Relaxed structures from a DFT study of interstitial Mg at the threading edge (a-type) dislocation in GaN (P63mc)

They can include metastable forms and reference structures, such as a clean host or a free molecule. Learned potentials proposed many of the starting structures, and made any amorphous part.

The defect in the dipole's cell (Ga340MgN340), relaxed in r2SCAN:
681
Lattice="27.1054 0 -0.0001 1.511 27.6512 -0.0001 0 0 10.3674" pbc="T T T"
Ga 18.378 21.115 0.017
Ga 15.371 21.307 0.002
Ga 21.113 23.697 0.037
Ga 17.447 23.918 0.026
Ga 24.622 23.946 0.004
Ga 14.097 24.093 0.001
Ga 19.344 26.463 0.005
Ga 22.74 26.489 0.003
Ga 15.927 26.665 0.004
Ga 26.167 26.681 -0.001
Ga 21.007 20.404 0.357
N 19.526 7.003 1.949
N 22.733 7.028 1.949
N 16.327 7.064 1.95
N 25.955 7.144 1.949
N 2.093 7.359 1.947
N 9.894 7.405 1.948
N 5.212 7.791 1.946
N 6.78 7.801 1.947
N 17.978 9.809 1.94
N 21.077 9.777 1.939
N 14.907 9.941 1.942
N 24.169 9.857 1.939
N 11.878 10.13 1.94
N 27.21 10.05 1.938
N 3.036 10.37 1.918
N 8.943 10.407 1.919
N 5.989 10.642 1.895
N 19.525 12.557 1.93
N 22.573 12.581 1.929
N 16.499 12.69 1.936
N 25.581 12.772 1.934
N 13.504 12.897 1.938
N 1.437 13.06 1.931
N 10.53 13.121 1.933
N 4.438 13.284 1.924
N 7.526 13.303 1.924
N 21.037 15.286 1.906
N 18.038 15.414 1.927
N 24.024 15.473 1.926
N 15.068 15.66 1.937
N 26.979 15.775 1.933
N 12.077 15.864 1.938
N 2.89 15.981 1.934
N 9.053 16.02 1.935
N 5.97 16.059 1.935
N 19.579 18.066 1.911
N 22.475 18.115 1.909
N 16.658 18.404 1.933
N 25.379 18.493 1.929
N 13.656 18.608 1.94
N 1.303 18.691 1.938
N 10.605 18.75 1.941
N 4.392 18.797 1.94
N 7.506 18.816 1.941
N 18.452 21.077 1.944
N 2.717 21.491 1.949
N 9.096 21.541 1.949
N 12.265 21.45 1.949
N 5.908 21.556 1.949
N 17.38 23.909 1.947
N 19.526 1.515 1.963
N 16.2 1.571 1.963
N 22.869 1.576 1.962
N 12.814 1.75 1.961
N 26.261 1.734 1.96
N 2.567 1.919 1.962
N 9.419 1.929 1.963
N 5.997 2.095 1.969
N 17.887 4.268 1.956
N 21.166 4.257 1.956
N 24.476 4.336 1.956
N 14.593 4.36 1.957
N 0.734 4.499 1.958
N 11.244 4.532 1.96
N 4.171 4.71 1.967
N 7.819 4.725 1.968
N 13.125 7.2 1.951
N 23.557 21.177 1.959
N 15.401 21.301 1.955
N 26.651 21.353 1.952
N 21.205 23.642 1.969
N 24.636 23.912 1.965
N 14.08 24.071 1.959
N 27.999 24.097 1.957
N 4.217 24.236 1.956
N 10.784 24.22 1.956
N 7.505 24.278 1.955
N 19.36 26.419 1.975
N 22.75 26.468 1.971
N 26.169 26.648 1.962
N 15.916 26.653 1.965
N 2.461 26.827 1.96
N 12.539 26.824 1.96
N 5.838 26.979 1.962
N 9.175 26.978 1.962
Ga 19.723 19.863 2.533
Ga 22.273 19.913 2.517
Ga 17.856 0.64 2.588
Ga 21.206 0.669 2.591
Ga 14.467 0.828 2.592
Ga 24.599 0.832 2.59
Ga 0.899 1.011 2.59
Ga 11.082 1.008 2.59
Ga 4.314 1.18 2.587
Ga 7.681 1.179 2.587
Ga 16.224 3.421 2.588
Ga 19.523 3.365 2.588
Ga 22.835 3.421 2.588
Ga 12.883 3.585 2.589
Ga 26.19 3.57 2.588
Ga 2.487 3.757 2.592
Ga 9.501 3.769 2.592
Ga 5.998 3.971 2.593
Ga 17.912 6.111 2.588
Ga 21.136 6.099 2.588
Ga 14.691 6.204 2.587
Ga 24.374 6.175 2.587
Ga 0.529 6.333 2.586
Ga 11.451 6.37 2.587
Ga 3.819 6.53 2.587
Ga 8.177 6.549 2.588
Ga 19.521 8.841 2.589
Ga 16.404 8.904 2.59
Ga 22.649 8.864 2.589
Ga 13.324 9.043 2.591
Ga 25.756 8.978 2.59
Ga 1.7 9.182 2.591
Ga 10.291 9.235 2.591
Ga 4.611 9.546 2.584
Ga 7.378 9.561 2.584
Ga 17.978 11.639 2.588
Ga 21.057 11.604 2.587
Ga 24.131 11.686 2.588
Ga 14.941 11.782 2.589
Ga 27.153 11.89 2.587
Ga 11.942 11.98 2.587
Ga 3.009 12.189 2.586
Ga 8.971 12.227 2.587
Ga 5.988 12.396 2.586
Ga 19.508 14.369 2.583
Ga 22.576 14.392 2.583
Ga 16.485 14.521 2.587
Ga 25.588 14.601 2.585
Ga 13.51 14.744 2.586
Ga 1.444 14.889 2.586
Ga 10.521 14.953 2.587
Ga 4.45 15.087 2.589
Ga 7.505 15.106 2.589
Ga 21.038 17.059 2.585
Ga 18.022 17.226 2.585
Ga 24.035 17.285 2.584
Ga 15.094 17.506 2.584
Ga 26.959 17.61 2.583
Ga 12.091 17.702 2.587
Ga 2.877 17.803 2.588
Ga 9.042 17.843 2.589
Ga 5.956 17.879 2.589
Ga 16.87 20.241 2.6
Ga 25.175 20.312 2.605
Ga 13.793 20.444 2.591
Ga 1.173 20.515 2.591
Ga 4.331 20.624 2.588
Ga 7.501 20.645 2.588
Ga 10.66 20.581 2.588
Mg 19.153 22.937 2.552
Ga 22.98 22.971 2.587
Ga 15.717 23.133 2.578
Ga 26.373 23.171 2.587
Ga 2.593 23.32 2.586
Ga 12.401 23.283 2.585
Ga 5.874 23.389 2.586
Ga 9.133 23.375 2.586
Ga 21.077 25.518 2.592
Ga 17.564 25.695 2.589
Ga 24.506 25.742 2.592
Ga 14.189 25.9 2.587
Ga 27.911 25.925 2.59
Ga 4.181 26.073 2.587
Ga 7.508 26.12 2.586
Ga 10.828 26.059 2.587
N 20.23 19.876 4.442
N 21.82 19.895 4.434
N 16.223 3.441 4.55
N 19.524 3.383 4.55
N 22.832 3.438 4.549
N 12.892 3.598 4.55
N 26.18 3.587 4.549
N 17.917 6.116 4.541
N 21.13 6.106 4.541
N 14.715 6.206 4.54
N 24.349 6.18 4.539
N 0.447 6.324 4.535
N 11.536 6.357 4.537
N 3.561 6.489 4.516
N 8.439 6.506 4.517
N 19.518 8.837 4.533
N 16.407 8.896 4.533
N 22.643 8.86 4.532
N 13.343 9.029 4.532
N 25.739 8.968 4.53
N 1.661 9.164 4.526
N 10.333 9.213 4.528
N 4.539 9.532 4.496
N 7.453 9.547 4.496
N 17.97 11.627 4.527
N 21.056 11.595 4.526
N 24.137 11.675 4.526
N 14.937 11.769 4.53
N 27.156 11.878 4.527
N 11.939 11.962 4.53
N 3.004 12.184 4.517
N 8.977 12.221 4.518
N 5.989 12.361 4.506
N 19.502 14.353 4.515
N 22.584 14.377 4.515
N 16.487 14.517 4.525
N 25.591 14.596 4.523
N 13.507 14.729 4.53
N 1.448 14.88 4.524
N 10.515 14.942 4.527
N 4.455 15.071 4.522
N 7.498 15.09 4.523
N 21.038 17.028 4.499
N 18.073 17.244 4.512
N 23.995 17.298 4.51
N 15.126 17.5 4.53
N 26.936 17.603 4.526
N 12.101 17.691 4.533
N 2.868 17.795 4.53
N 9.04 17.833 4.532
N 5.951 17.872 4.531
N 24.978 20.297 4.55
N 13.864 20.436 4.545
N 28.212 20.512 4.543
N 4.31 20.626 4.541
N 7.499 20.645 4.54
N 10.681 20.578 4.542
N 2.577 23.331 4.548
N 12.419 23.29 4.55
N 5.869 23.4 4.546
N 9.137 23.384 4.547
N 17.852 0.68 4.556
N 21.205 0.688 4.559
N 14.471 0.847 4.556
N 24.595 0.855 4.553
N 0.895 1.036 4.553
N 11.084 1.03 4.554
N 4.317 1.211 4.557
N 7.675 1.209 4.558
N 2.472 3.77 4.556
N 9.514 3.78 4.557
N 5.997 4.03 4.569
N 17.088 20.235 4.555
N 19.208 22.943 4.649
N 22.9 22.958 4.568
N 15.759 23.127 4.556
N 26.333 23.174 4.552
N 21.046 25.56 4.573
N 17.596 25.733 4.563
N 24.489 25.756 4.559
N 14.197 25.919 4.553
N 27.901 25.946 4.553
N 4.18 26.097 4.552
N 7.507 26.138 4.551
N 10.827 26.08 4.553
Ga 4.886 7.709 5.081
Ga 7.111 7.722 5.082
Ga 19.524 1.537 5.179
Ga 16.194 1.596 5.179
Ga 22.865 1.597 5.18
Ga 12.822 1.764 5.18
Ga 26.255 1.758 5.18
Ga 2.561 1.941 5.179
Ga 9.428 1.946 5.179
Ga 5.999 2.125 5.176
Ga 17.886 4.28 5.178
Ga 21.164 4.271 5.177
Ga 14.598 4.373 5.176
Ga 24.467 4.351 5.176
Ga 0.713 4.51 5.173
Ga 11.267 4.538 5.173
Ga 4.125 4.736 5.179
Ga 7.869 4.75 5.18
Ga 19.524 7.006 5.177
Ga 22.719 7.031 5.176
Ga 16.338 7.065 5.176
Ga 25.91 7.144 5.174
Ga 13.171 7.197 5.174
Ga 1.946 7.35 5.174
Ga 10.045 7.392 5.175
Ga 17.975 9.8 5.179
Ga 21.074 9.77 5.179
Ga 24.164 9.849 5.18
Ga 14.911 9.931 5.179
Ga 27.194 10.041 5.179
Ga 11.896 10.117 5.179
Ga 3.014 10.369 5.174
Ga 8.969 10.404 5.174
Ga 5.991 10.566 5.162
Ga 19.518 12.543 5.179
Ga 22.578 12.567 5.18
Ga 16.493 12.682 5.178
Ga 25.589 12.762 5.177
Ga 13.497 12.881 5.178
Ga 1.446 13.05 5.177
Ga 10.525 13.11 5.178
Ga 4.453 13.256 5.177
Ga 7.514 13.275 5.177
Ga 21.036 15.261 5.185
Ga 18.044 15.415 5.176
Ga 24.021 15.466 5.175
Ga 15.066 15.65 5.179
Ga 12.071 15.85 5.18
Ga 26.988 15.761 5.178
Ga 2.901 15.964 5.18
Ga 5.97 16.045 5.18
Ga 9.043 16.003 5.181
Ga 19.633 18.099 5.176
Ga 22.421 18.124 5.175
Ga 16.705 18.406 5.186
Ga 25.35 18.472 5.187
Ga 13.679 18.594 5.182
Ga 1.288 18.677 5.183
Ga 10.611 18.738 5.182
Ga 4.386 18.789 5.181
Ga 7.505 18.808 5.181
Ga 18.799 21.147 5.197
Ga 23.263 21.155 5.184
Ga 15.53 21.292 5.173
Ga 26.547 21.343 5.177
Ga 12.311 21.447 5.179
Ga 2.682 21.492 5.179
Ga 9.107 21.541 5.18
Ga 5.9 21.558 5.18
Ga 21.004 23.674 5.213
Ga 17.531 23.882 5.193
Ga 24.575 23.917 5.189
Ga 14.128 24.076 5.179
Ga 27.976 24.109 5.182
Ga 10.798 24.23 5.179
Ga 4.212 24.25 5.18
Ga 7.508 24.29 5.179
Ga 19.347 26.47 5.178
Ga 22.728 26.481 5.183
Ga 15.936 26.653 5.182
Ga 26.156 26.669 5.183
Ga 12.549 26.839 5.18
Ga 2.456 26.851 5.181
Ga 5.842 27.001 5.179
Ga 9.176 26.997 5.179
N 19.526 1.516 7.146
N 16.199 1.572 7.147
N 22.864 1.569 7.146
N 12.818 1.742 7.145
N 26.259 1.73 7.144
N 2.566 1.917 7.146
N 9.421 1.927 7.146
N 17.887 4.267 7.14
N 21.166 4.257 7.139
N 24.474 4.334 7.14
N 14.593 4.36 7.141
N 0.733 4.497 7.142
N 11.246 4.529 7.143
N 19.526 7.004 7.133
N 22.733 7.028 7.132
N 16.327 7.065 7.133
N 25.954 7.143 7.133
N 13.125 7.2 7.134
N 2.093 7.359 7.13
N 9.894 7.404 7.132
N 5.212 7.791 7.129
N 6.781 7.8 7.13
N 17.979 9.81 7.124
N 21.077 9.779 7.123
N 14.907 9.941 7.125
N 24.168 9.859 7.123
N 11.879 10.131 7.124
N 27.21 10.05 7.12
N 3.036 10.37 7.102
N 8.943 10.407 7.103
N 5.989 10.642 7.078
N 19.525 12.562 7.115
N 22.572 12.586 7.115
N 16.5 12.693 7.118
N 25.582 12.772 7.115
N 13.505 12.899 7.122
N 1.437 13.06 7.115
N 10.531 13.122 7.116
N 4.439 13.284 7.107
N 7.526 13.303 7.108
N 21.035 15.303 7.107
N 18.039 15.42 7.106
N 24.025 15.473 7.105
N 15.071 15.667 7.121
N 26.98 15.776 7.118
N 12.079 15.866 7.121
N 2.891 15.982 7.117
N 9.054 16.021 7.119
N 5.971 16.06 7.118
N 19.564 18.119 7.082
N 22.488 18.149 7.082
N 16.665 18.419 7.119
N 25.385 18.489 7.119
N 13.661 18.61 7.123
N 1.302 18.691 7.121
N 4.392 18.797 7.123
N 7.507 18.816 7.124
N 10.608 18.75 7.124
N 18.559 21.116 7.123
N 23.484 21.15 7.104
N 15.435 21.301 7.114
N 26.629 21.351 7.116
N 2.71 21.49 7.127
N 9.1 21.541 7.13
N 12.279 21.45 7.127
N 5.907 21.556 7.13
N 14.105 24.067 7.139
N 27.989 24.092 7.14
N 4.215 24.234 7.139
N 10.792 24.218 7.139
N 7.507 24.277 7.139
N 15.931 26.631 7.146
N 26.16 26.639 7.146
N 2.458 26.824 7.143
N 12.545 26.819 7.143
N 5.837 26.978 7.145
N 9.177 26.976 7.145
N 5.997 2.093 7.152
N 4.17 4.709 7.15
N 7.82 4.724 7.151
N 21.058 23.611 7.203
N 17.479 23.87 7.171
N 24.599 23.895 7.152
N 19.355 26.436 7.153
N 22.73 26.447 7.155
Ga 21.034 17.107 7.74
Ga 25.142 20.315 7.748
Ga 17.855 0.648 7.774
Ga 21.199 0.66 7.772
Ga 14.472 0.818 7.773
Ga 24.595 0.826 7.772
Ga 0.897 1.009 7.773
Ga 11.083 1.005 7.773
Ga 4.313 1.179 7.77
Ga 7.681 1.178 7.77
Ga 16.223 3.422 7.772
Ga 19.523 3.365 7.772
Ga 22.833 3.417 7.771
Ga 12.885 3.581 7.772
Ga 26.189 3.567 7.772
Ga 2.486 3.756 7.776
Ga 9.501 3.768 7.776
Ga 5.998 3.97 7.776
Ga 17.912 6.111 7.771
Ga 21.136 6.099 7.771
Ga 14.691 6.204 7.771
Ga 24.373 6.174 7.77
Ga 0.529 6.332 7.77
Ga 11.452 6.369 7.77
Ga 3.819 6.53 7.77
Ga 8.177 6.548 7.772
Ga 19.521 8.841 7.772
Ga 16.404 8.905 7.773
Ga 22.649 8.865 7.772
Ga 13.325 9.043 7.774
Ga 25.756 8.978 7.773
Ga 1.7 9.182 7.774
Ga 10.292 9.235 7.775
Ga 4.612 9.546 7.768
Ga 7.378 9.561 7.768
Ga 17.978 11.642 7.771
Ga 21.056 11.607 7.77
Ga 24.13 11.689 7.771
Ga 14.942 11.784 7.771
Ga 27.153 11.89 7.769
Ga 11.942 11.981 7.771
Ga 3.009 12.189 7.77
Ga 8.971 12.228 7.77
Ga 5.988 12.396 7.77
Ga 19.506 14.378 7.767
Ga 22.576 14.401 7.767
Ga 16.488 14.525 7.766
Ga 25.587 14.602 7.765
Ga 13.512 14.747 7.769
Ga 1.445 14.888 7.769
Ga 10.522 14.954 7.771
Ga 4.45 15.087 7.772
Ga 7.506 15.107 7.772
Ga 18.037 17.242 7.754
Ga 24.024 17.293 7.753
Ga 15.1 17.514 7.771
Ga 26.961 17.61 7.772
Ga 12.094 17.704 7.771
Ga 2.877 17.804 7.772
Ga 9.044 17.844 7.772
Ga 5.957 17.88 7.772
Ga 19.88 19.927 7.774
Ga 22.157 19.961 7.767
Ga 16.909 20.253 7.751
Ga 13.809 20.447 7.761
Ga 1.162 20.517 7.761
Ga 4.329 20.625 7.767
Ga 7.502 20.645 7.768
Ga 10.667 20.582 7.767
Ga 19.116 22.885 7.808
Ga 22.949 22.922 7.777
Ga 15.721 23.116 7.767
Ga 26.361 23.163 7.766
Ga 2.589 23.318 7.767
Ga 12.41 23.281 7.766
Ga 5.874 23.388 7.768
Ga 9.137 23.374 7.768
Ga 21.042 25.518 7.773
Ga 17.588 25.705 7.775
Ga 24.493 25.73 7.77
Ga 14.194 25.897 7.771
Ga 27.906 25.922 7.77
Ga 4.18 26.072 7.77
Ga 7.508 26.119 7.769
Ga 10.831 26.058 7.769
N 17.854 0.673 9.743
N 21.205 0.689 9.739
N 14.469 0.852 9.736
N 24.598 0.862 9.735
N 0.897 1.042 9.736
N 11.082 1.035 9.737
N 4.318 1.214 9.741
N 7.675 1.212 9.741
N 16.224 3.44 9.733
N 19.524 3.382 9.734
N 22.832 3.439 9.732
N 12.892 3.6 9.733
N 26.181 3.59 9.732
N 2.473 3.772 9.739
N 9.514 3.781 9.74
N 17.917 6.116 9.725
N 21.13 6.106 9.725
N 14.715 6.205 9.724
N 24.348 6.18 9.723
N 0.447 6.325 9.719
N 11.536 6.357 9.72
N 3.561 6.489 9.699
N 8.439 6.506 9.7
N 19.519 8.837 9.717
N 16.407 8.895 9.717
N 22.642 8.86 9.716
N 13.341 9.025 9.715
N 25.739 8.967 9.714
N 1.663 9.161 9.709
N 10.332 9.211 9.711
N 4.54 9.53 9.679
N 7.453 9.545 9.68
N 17.971 11.626 9.711
N 21.056 11.596 9.71
N 24.137 11.674 9.709
N 14.93 11.759 9.712
N 27.163 11.868 9.709
N 11.936 11.958 9.713
N 3.007 12.181 9.7
N 8.975 12.219 9.702
N 5.99 12.359 9.689
N 19.499 14.358 9.701
N 22.587 14.382 9.7
N 16.463 14.491 9.705
N 25.614 14.572 9.704
N 13.494 14.72 9.713
N 1.46 14.872 9.707
N 10.509 14.937 9.711
N 4.46 15.067 9.705
N 7.497 15.087 9.706
N 21.037 17.073 9.673
N 17.988 17.183 9.686
N 24.075 17.241 9.685
N 15.079 17.483 9.713
N 26.979 17.589 9.712
N 12.078 17.684 9.715
N 2.888 17.789 9.713
N 9.033 17.83 9.715
N 5.956 17.869 9.714
N 19.578 19.813 9.717
N 22.467 19.862 9.721
N 16.8 20.234 9.697
N 25.247 20.309 9.7
N 13.765 20.434 9.717
N 1.199 20.513 9.716
N 4.338 20.625 9.72
N 7.498 20.644 9.721
N 10.649 20.577 9.721
N 22.985 22.929 9.747
N 15.705 23.129 9.731
N 26.371 23.186 9.736
N 2.592 23.338 9.731
N 12.399 23.296 9.731
N 5.873 23.403 9.729
N 9.131 23.387 9.729
N 21.052 25.553 9.75
N 17.588 25.748 9.737
N 24.501 25.771 9.738
N 14.189 25.93 9.736
N 27.91 25.958 9.734
N 4.184 26.103 9.735
N 7.506 26.142 9.734
N 10.823 26.086 9.735
N 5.997 4.032 9.752
N 19.125 22.89 9.79
Ga 4.886 7.708 10.264
Ga 7.112 7.722 10.266
Ga 5.991 10.564 10.346
Ga 21.036 15.28 10.349
Ga 22.519 18.052 10.346
Ga 19.524 1.537 10.365
Ga 16.194 1.595 10.364
Ga 22.866 1.6 10.364
Ga 12.82 1.767 10.364
Ga 26.257 1.762 10.363
Ga 2.563 1.944 10.363
Ga 9.427 1.949 10.363
Ga 5.999 2.128 10.36
Ga 17.886 4.279 10.361
Ga 21.163 4.271 10.361
Ga 14.599 4.372 10.36
Ga 24.467 4.352 10.359
Ga 0.714 4.512 10.357
Ga 11.266 4.539 10.357
Ga 4.126 4.736 10.363
Ga 7.869 4.751 10.364
Ga 19.524 7.006 10.361
Ga 22.719 7.031 10.36
Ga 16.339 7.063 10.36
Ga 25.909 7.144 10.358
Ga 13.17 7.195 10.358
Ga 1.947 7.348 10.358
Ga 10.044 7.391 10.358
Ga 17.975 9.799 10.363
Ga 21.073 9.771 10.363
Ga 24.163 9.848 10.363
Ga 14.909 9.925 10.363
Ga 27.197 10.036 10.363
Ga 11.895 10.114 10.362
Ga 3.015 10.366 10.357
Ga 8.969 10.403 10.357
Ga 19.519 12.544 10.362
Ga 22.577 12.569 10.362
Ga 16.484 12.667 10.362
Ga 25.597 12.748 10.362
Ga 13.493 12.876 10.361
Ga 1.45 13.045 10.36
Ga 10.523 13.108 10.362
Ga 4.455 13.254 10.36
Ga 7.514 13.273 10.361
Ga 18.012 15.38 10.361
Ga 24.051 15.435 10.36
Ga 15.051 15.639 10.36
Ga 12.063 15.846 10.363
Ga 27.001 15.752 10.359
Ga 2.908 15.961 10.363
Ga 5.972 16.044 10.363
Ga 9.04 16.001 10.364
Ga 19.529 18.015 10.351
Ga 16.645 18.397 10.357
Ga 25.402 18.471 10.354
Ga 13.646 18.593 10.364
Ga 1.317 18.678 10.364
Ga 10.598 18.738 10.365
Ga 4.398 18.79 10.365
Ga 7.504 18.809 10.365
Ga 23.658 21.171 10.366
Ga 26.692 21.363 10.366
Ga 2.731 21.499 10.364
Ga 9.093 21.545 10.364
Ga 12.256 21.454 10.365
Ga 5.911 21.562 10.364
Ga 28 24.128 10.365
Ga 10.787 24.238 10.363
Ga 4.22 24.258 10.363
Ga 7.507 24.295 10.363
Ga 12.543 26.847 10.365
Ga 2.462 26.859 10.365
Ga 5.843 27.005 10.363
Ga 9.174 27.001 10.363
